Relaxed structures: Fm-3m Pd(111) on Fm-3m LaTe(100)

10 cells of Pd(111) on 3 of LaTe(100), with [1-21] along [011]; the film is strained by −0.4% and −4.2% in the plane and +2.5% along its normal. The learned potential PET-MAD placed the film on the substrate, for up to three pairs of terminations. DFT then relaxed up to 6 Å on each side of the interface, with the rest of the substrate held and the rest of the film rigid, and the same atoms of each slab alone.

The interface (La12Pd60Te12), relaxed in r2SCAN+rVV10:
84
Lattice="4.5725 0 0 0 13.7174 0 0 0 38.4" pbc="T T F"
Te 0.015 4.565 7.205
Te 0.015 9.137 7.205
Te 0.015 13.71 7.205
La 2.302 2.28 7.617
La 2.302 6.853 7.617
La 2.302 11.425 7.617
La 0.008 4.566 10.538
La 0.008 9.139 10.538
La 0.008 13.711 10.538
Te 2.295 2.281 10.693
Te 2.295 6.853 10.693
Te 2.295 11.426 10.693
La 2.288 2.281 13.847
Te 0.005 4.569 13.892
La 2.293 6.856 13.864
Te 0.006 9.14 13.902
La 2.293 11.425 13.866
Te 0.005 13.711 13.892
Te 2.296 2.282 17.032
Te 2.29 6.85 17.061
Te 2.29 11.431 17.065
La 4.565 0.012 17.373
La 4.567 4.552 17.374
La 0.034 9.139 17.403
Pd 1.158 2.299 19.51
Pd 3.434 6.421 19.556
Pd 3.434 11.895 19.562
Pd 3.426 0.937 19.718
Pd 3.425 3.662 19.721
Pd 1.164 5.055 19.724
Pd 1.166 7.779 19.659
Pd 1.166 10.538 19.652
Pd 1.164 13.262 19.725
Pd 3.426 9.159 19.78
Pd 0.457 0.941 21.989
Pd 2.723 2.299 22.036
Pd 0.458 3.658 21.988
Pd 2.748 5.049 22.012
Pd 0.436 6.42 21.992
Pd 2.737 7.771 22.029
Pd 0.474 9.159 22.005
Pd 2.736 10.545 22.03
Pd 0.436 11.896 21.992
Pd 2.748 13.268 22.013
Pd 2.015 0.925 24.309
Pd 4.307 2.299 24.3
Pd 2.015 3.673 24.309
Pd 4.304 5.04 24.301
Pd 2.016 6.412 24.302
Pd 4.307 7.787 24.305
Pd 2.017 9.158 24.316
Pd 4.307 10.529 24.304
Pd 2.016 11.904 24.302
Pd 4.304 13.276 24.301
Pd 3.564 0.927 26.598
Pd 1.278 2.299 26.598
Pd 3.564 3.671 26.598
Pd 1.278 5.043 26.598
Pd 3.564 6.414 26.598
Pd 1.278 7.786 26.598
Pd 3.564 9.158 26.598
Pd 1.278 10.53 26.598
Pd 3.564 11.901 26.598
Pd 1.278 13.273 26.598
Pd 0.592 0.928 28.875
Pd 2.879 2.3 28.875
Pd 0.592 3.671 28.875
Pd 2.879 5.043 28.875
Pd 0.592 6.415 28.875
Pd 2.879 7.787 28.875
Pd 0.592 9.158 28.875
Pd 2.879 10.53 28.875
Pd 0.592 11.902 28.875
Pd 2.879 13.274 28.875
Pd 2.195 0.927 31.184
Pd 4.481 2.298 31.184
Pd 2.195 3.67 31.184
Pd 4.481 5.042 31.184
Pd 2.195 6.414 31.184
Pd 4.481 7.785 31.184
Pd 2.195 9.157 31.184
Pd 4.481 10.529 31.184
Pd 2.195 11.901 31.184
Pd 4.481 13.272 31.184

The strained slab of Fm-3m Pd(111) alone (Pd60), relaxed in r2SCAN+rVV10:
60
Lattice="4.5725 0 0 0 13.7174 0 0 0 25.6" pbc="T T F"
Pd 3.434 0.92 7.065
Pd 1.147 2.292 7.066
Pd 3.434 3.664 7.064
Pd 1.148 5.036 7.066
Pd 3.434 6.407 7.066
Pd 1.147 7.779 7.065
Pd 3.434 9.151 7.064
Pd 1.148 10.523 7.066
Pd 3.434 11.895 7.067
Pd 1.148 13.266 7.066
Pd 0.457 0.923 9.369
Pd 2.743 2.295 9.368
Pd 0.457 3.667 9.368
Pd 2.743 5.038 9.369
Pd 0.457 6.41 9.37
Pd 2.744 7.782 9.368
Pd 0.457 9.153 9.368
Pd 2.743 10.525 9.369
Pd 0.457 11.897 9.37
Pd 2.743 13.269 9.37
Pd 2.047 0.924 11.655
Pd 4.333 2.296 11.655
Pd 2.046 3.667 11.654
Pd 4.333 5.039 11.655
Pd 2.046 6.411 11.655
Pd 4.332 7.783 11.655
Pd 2.046 9.154 11.655
Pd 4.332 10.526 11.655
Pd 2.046 11.898 11.655
Pd 4.333 13.27 11.656
Pd 3.63 0.924 13.941
Pd 1.344 2.296 13.941
Pd 3.63 3.668 13.941
Pd 1.344 5.04 13.941
Pd 3.63 6.411 13.941
Pd 1.344 7.783 13.941
Pd 3.63 9.155 13.941
Pd 1.344 10.527 13.941
Pd 3.63 11.898 13.941
Pd 1.344 13.27 13.941
Pd 0.659 0.925 16.219
Pd 2.945 2.297 16.219
Pd 0.659 3.668 16.219
Pd 2.945 5.04 16.219
Pd 0.659 6.412 16.219
Pd 2.945 7.784 16.219
Pd 0.659 9.155 16.219
Pd 2.945 10.527 16.219
Pd 0.659 11.899 16.219
Pd 2.945 13.271 16.219
Pd 2.261 0.924 18.527
Pd 4.547 2.296 18.527
Pd 2.261 3.667 18.527
Pd 4.547 5.039 18.527
Pd 2.261 6.411 18.527
Pd 4.547 7.783 18.527
Pd 2.261 9.154 18.527
Pd 4.547 10.526 18.527
Pd 2.261 11.898 18.527
Pd 4.547 13.27 18.527
